Relaxed structures: P63/mmc Zr2InN(0001) on P63/mmc Ru(0001)

9 cells of Zr2InN(0001) on 13 of Ru(0001), with [2-1-10] along [7-5-20]; the film is strained by −1.3% and −1.3% in the plane and +0.9% along its normal. The learned potential PET-MAD placed the film on the substrate, for up to three pairs of terminations. DFT then relaxed up to 6 Å on each side of the interface, with the rest of the substrate held and the rest of the film rigid, and the same atoms of each slab alone.

The interface (18 In, 18 N, 78 Ru and 36 Zr atoms), relaxed in r2SCAN+rVV10:
150
Lattice="-2.6992 9.3502 0 -6.7479 -7.0126 0 0 0 40.32" pbc="T T F"
Ru -6.747 -5.455 7.425
Ru -5.397 -3.118 7.425
Ru -6.747 -0.78 7.425
Ru -4.048 -0.78 7.425
Ru -1.349 -0.78 7.425
Ru -8.097 1.557 7.425
Ru -5.397 1.557 7.425
Ru -2.698 1.557 7.425
Ru -6.747 3.895 7.425
Ru -4.048 3.895 7.425
Ru -1.349 3.895 7.425
Ru -5.397 6.232 7.425
Ru -2.698 6.232 7.425
Ru -6.748 -3.896 9.477
Ru -4.049 -3.896 9.477
Ru -8.097 -1.558 9.477
Ru -5.398 -1.558 9.477
Ru -2.699 -1.558 9.477
Ru -6.748 0.78 9.477
Ru -4.049 0.78 9.477
Ru -1.349 0.78 9.477
Ru -8.097 3.117 9.477
Ru -5.398 3.117 9.477
Ru -2.699 3.117 9.477
Ru -4.049 5.455 9.477
Ru -2.699 7.792 9.477
Ru -6.749 -5.455 11.629
Ru -5.399 -3.118 11.629
Ru -6.749 -0.78 11.629
Ru -4.049 -0.78 11.629
Ru -1.35 -0.78 11.629
Ru -8.098 1.557 11.629
Ru -5.399 1.557 11.629
Ru -2.7 1.557 11.629
Ru -6.749 3.895 11.629
Ru -4.049 3.895 11.629
Ru -1.35 3.895 11.629
Ru -5.399 6.232 11.629
Ru -2.7 6.232 11.629
Ru -2.699 7.8 13.75
Ru -6.745 -3.879 13.795
Ru -4.055 -3.887 13.797
Ru -8.078 -1.555 13.777
Ru -5.391 -1.553 13.796
Ru -2.711 -1.561 13.781
Ru -6.732 0.787 13.778
Ru -4.05 0.789 13.795
Ru -1.357 0.799 13.775
Ru -8.101 3.142 13.776
Ru -5.399 3.126 13.797
Ru -2.697 3.124 13.793
Ru -4.058 5.45 13.781
Ru -1.368 -0.786 15.829
Ru -8.088 1.573 15.824
Ru -2.686 6.213 15.824
Ru -6.765 -5.443 15.88
Ru -5.399 -3.12 15.935
Ru -6.729 -0.775 15.884
Ru -4.035 -0.79 15.907
Ru -5.391 1.56 15.904
Ru -2.705 1.559 15.904
Ru -6.763 3.891 15.905
Ru -4.05 3.887 15.905
Ru -1.348 3.905 15.903
Ru -5.398 6.211 15.89
Ru -2.691 7.783 17.809
Ru -6.777 -3.894 18.039
Ru -4.043 -3.929 18.041
Ru -2.627 -1.633 18
Ru -8.057 -1.492 17.989
Ru -5.366 -1.535 18.04
Ru -1.402 0.688 17.986
Ru -4.071 0.779 18.044
Ru -6.787 0.874 17.989
Ru -8.183 3.097 17.978
Ru -5.387 3.139 18.041
Ru -2.68 3.087 18.047
Ru -3.933 5.44 18.008
Zr -5.448 -3.117 20.393
Zr -3.235 -0.743 20.39
Zr -6.338 -0.056 20.386
Zr -0.914 1.596 20.393
Zr -4.097 2.336 20.411
Zr -7.19 3.13 20.393
Zr -1.87 4.626 20.393
Zr -5.04 5.468 20.393
Zr -2.762 7.794 20.356
N -7.243 -3.626 21.72
N -4.995 -1.308 21.725
N -8.165 -0.529 21.664
N -2.732 1.053 21.678
N -5.893 1.792 21.674
N -9.028 2.59 21.659
N -3.67 4.159 21.683
N -6.805 4.935 21.72
N -4.554 7.291 21.677
Zr -5.896 -4.946 22.934
Zr -3.643 -2.594 22.936
Zr -6.806 -1.818 22.935
Zr -1.391 -0.254 22.919
Zr -4.544 0.52 22.944
Zr -7.697 1.288 22.917
Zr -2.302 2.859 22.945
Zr -5.45 3.628 22.946
Zr -3.205 5.978 22.921
In -5.449 -3.115 25.418
In -3.199 -0.777 25.418
In -6.348 0.002 25.418
In -0.95 1.56 25.418
In -4.099 2.339 25.418
In -7.248 3.119 25.418
In -1.85 4.677 25.418
In -4.999 5.456 25.418
In -2.749 7.794 25.418
Zr -5.9 -4.932 27.903
Zr -3.65 -2.595 27.903
Zr -6.799 -1.815 27.903
Zr -1.401 -0.257 27.903
Zr -4.55 0.522 27.903
Zr -7.699 1.301 27.903
Zr -2.301 2.86 27.903
Zr -5.45 3.639 27.903
Zr -3.2 5.976 27.903
N -7.249 -3.634 29.187
N -4.999 -1.296 29.187
N -8.148 -0.517 29.187
N -2.75 1.042 29.187
N -5.899 1.821 29.187
N -9.048 2.6 29.187
N -3.65 4.158 29.187
N -6.799 4.937 29.187
N -4.549 7.275 29.187
Zr -5.45 -3.113 30.43
Zr -3.201 -0.776 30.43
Zr -6.35 0.004 30.43
Zr -0.952 1.562 30.43
Zr -4.101 2.341 30.43
Zr -7.25 3.12 30.43
Zr -1.851 4.679 30.43
Zr -5 5.458 30.43
Zr -2.751 7.795 30.43
In -5.9 -4.934 32.944
In -3.65 -2.597 32.944
In -6.799 -1.818 32.944
In -1.401 -0.259 32.944
In -4.55 0.52 32.944
In -7.699 1.299 32.944
In -2.301 2.858 32.944
In -5.45 3.637 32.944
In -3.2 5.974 32.944

The strained slab of P63/mmc Zr2InN(0001) alone (18 In, 18 N and 36 Zr atoms), relaxed in r2SCAN+rVV10:
72
Lattice="-2.6992 9.3502 0 -6.7479 -7.0126 0 0 0 25.6" pbc="T T F"
Zr -5.471 -3.127 6.549
Zr -3.222 -0.79 6.549
Zr -6.371 -0.01 6.549
Zr -0.972 1.548 6.549
Zr -4.121 2.327 6.549
Zr -7.271 3.106 6.549
Zr -1.872 4.665 6.549
Zr -5.021 5.444 6.549
Zr -2.772 7.781 6.549
N -7.268 -3.638 7.817
N -5.019 -1.301 7.817
N -8.168 -0.521 7.817
N -2.77 1.037 7.817
N -5.919 1.816 7.817
N -9.068 2.595 7.817
N -3.67 4.154 7.817
N -6.819 4.933 7.817
N -4.569 7.27 7.817
Zr -5.919 -4.937 9.047
Zr -3.67 -2.6 9.047
Zr -6.819 -1.821 9.047
Zr -1.421 -0.262 9.047
Zr -4.57 0.517 9.047
Zr -7.719 1.296 9.047
Zr -2.32 2.854 9.047
Zr -5.469 3.634 9.047
Zr -3.22 5.971 9.047
In -5.467 -3.112 11.536
In -3.218 -0.774 11.536
In -6.367 0.005 11.536
In -0.969 1.563 11.536
In -4.118 2.342 11.536
In -7.267 3.122 11.536
In -1.868 4.68 11.536
In -5.017 5.459 11.536
In -2.768 7.796 11.536
Zr -5.918 -4.929 14.021
Zr -3.669 -2.592 14.021
Zr -6.818 -1.813 14.021
Zr -1.42 -0.254 14.021
Zr -4.569 0.525 14.021
Zr -7.718 1.304 14.021
Zr -2.32 2.862 14.021
Zr -5.468 3.642 14.021
Zr -3.219 5.979 14.021
N -7.267 -3.631 15.305
N -5.018 -1.293 15.305
N -8.167 -0.514 15.305
N -2.769 1.044 15.305
N -5.918 1.824 15.305
N -9.067 2.603 15.305
N -3.668 4.161 15.305
N -6.817 4.94 15.305
N -4.568 7.278 15.305
Zr -5.469 -3.11 16.548
Zr -3.22 -0.773 16.548
Zr -6.369 0.006 16.548
Zr -0.97 1.565 16.548
Zr -4.119 2.344 16.548
Zr -7.268 3.123 16.548
Zr -1.87 4.681 16.548
Zr -5.019 5.461 16.548
Zr -2.77 7.798 16.548
In -5.918 -4.931 19.062
In -3.669 -2.594 19.062
In -6.818 -1.815 19.062
In -1.42 -0.256 19.062
In -4.569 0.523 19.062
In -7.718 1.302 19.062
In -2.319 2.86 19.062
In -5.468 3.64 19.062
In -3.219 5.977 19.062
